Relaxed surfaces of HoYO4 (Cm)

Miller indices refer to the conventional cell with roughly a = 6.8 Å, b = 3.7 Å, c = 6.2 Å, beta = 96.0°. A slab's termination, or an adsorbate's site, needn't be the most stable one. Unless it was free, the lattice is the bulk crystal's, which may come from another functional.

A (11-1) slab (5 Ho, 20 O and 5 Y atoms), relaxed in r2SCAN with the first 10 atoms held:
30
Lattice="3.8294 0 0 1.3809 6.771 0 0 0 28.833" pbc="T T F"
O 4.266 3.102 11.921
O 3.429 6.12 12.336
O 2.155 1.897 13.555
O 1.322 4.875 13.99
Ho 4.054 2.803 14.296
Y 3.542 6.588 14.546
O 2.45 4.5 14.864
O 0.233 0.746 15.278
O 4.169 3.294 16.497
O 3.335 6.272 16.932
O 3.364 5.813 7.807
O 1.017 2.081 8.047
Ho 1.444 6.741 8.437
Y 3.385 3.809 8.728
O 2.178 1.761 8.923
O 1.436 4.676 9.467
O 0.126 0.494 10.599
O 3.137 3.472 11.051
Ho 2.028 1.406 11.328
Y 1.53 5.192 11.625
Ho 2.238 4.194 17.212
Y 0.359 1.22 17.519
O 4.47 5.902 17.793
O 2.263 2.152 18.242
O 2.339 4.74 19.357
O 0.212 0.852 19.948
Ho 4.213 5.591 20.081
Y 2.331 2.673 20.432
O 1.405 0.538 20.782
O 4.241 3.624 21.048

A (010) slab (6 Ho, 24 O and 6 Y atoms), relaxed in r2SCAN:
36
Lattice="6.1591 0 0 0.7866 6.643 0 0 0 24.6633" pbc="T T F"
O 2.604 5.165 7.627
O 3.938 0.287 7.718
O 5.873 2.116 7.742
O 1.8 3.908 7.655
Y 3.669 2.428 7.801
Ho 6.917 6.626 7.831
O 2.227 1.806 9.546
Ho 0.416 3.293 9.468
O 4.285 3.541 9.544
Y 3.994 5.77 9.457
O 1.375 0.607 9.561
O 6.306 5.52 9.557
O 3.885 0.229 11.387
O 5.917 2.188 11.387
Y 3.629 2.448 11.433
O 1.766 3.928 11.383
O 2.621 5.132 11.38
Ho 6.935 6.619 11.439
Ho 6.541 3.298 13.225
Y 4.022 5.769 13.23
O 1.373 0.607 13.281
O 2.228 1.811 13.283
O 4.278 3.55 13.277
O 6.31 5.51 13.276
O 3.892 0.22 15.12
O 5.912 2.198 15.106
O 1.768 3.928 15.102
O 2.621 5.128 15.117
Y 3.6 2.449 15.206
Ho 0.809 6.615 15.195
Ho 6.523 3.304 16.833
O 4.332 3.608 16.945
O 6.267 5.438 16.921
Y 4.062 5.75 16.862
O 1.407 0.587 17.008
O 2.211 1.844 17.036

A (001) slab (3 Ho, 12 O and 3 Y atoms), relaxed in r2SCAN with the first 8 atoms held:
18
Lattice="3.7293 0 0 -1.8647 3.3447 0 0 0 31.9096" pbc="T T F"
O 1.865 2.661 12.007
O 1.865 0.478 13.786
Ho 1.865 2.651 14.287
O 0 1.854 15.576
O 0 0.563 16.289
Y 0 3.105 17.598
O 1.865 1.936 18.123
O 0 3.098 19.903
O 1.865 1.233 7.66
Ho 0 0.088 8.174
O 0 2.585 9.471
O 0 1.276 10.159
Y 1.865 0.488 11.484
Ho 1.865 1.923 20.407
O 0 1.139 21.705
O 1.865 3.177 22.394
Y 0 2.337 23.715
O 1.865 1.189 24.243

A (201) slab (5 Ho, 20 O and 5 Y atoms), relaxed in r2SCAN with the first 12 atoms held:
30
Lattice="3.7293 0 0 -1.8647 7.3461 0 0 0 28.4319" pbc="T T F"
Ho 1.865 1.868 11.71
O 0 0.353 11.76
O 0 2.933 12.408
O 0 5.624 13.24
O 1.865 0.896 13.865
Y 1.865 6.708 13.921
O 1.865 2.206 14.545
Ho 0 3.72 14.494
O 1.865 4.786 15.192
O 0 0.13 16.024
O 0 2.749 16.65
Y 1.865 1.214 16.706
O 0 1.854 7.797
O 0 4.483 8.275
Y 1.865 2.94 8.373
O 0 5.868 8.819
Ho 0 0.047 8.987
O 1.865 1.043 9.679
O 1.865 3.757 10.452
Y 0 4.846 11.093
O 1.865 6.385 11.079
O 0 4.055 17.342
Ho 1.865 5.574 17.325
O 0 6.65 17.973
O 1.865 2.018 18.754
Y 0 3.038 19.459
O 1.865 4.579 19.58
Ho 1.865 0.137 20.024
O 1.865 5.959 20.139
O 0 1.203 20.621
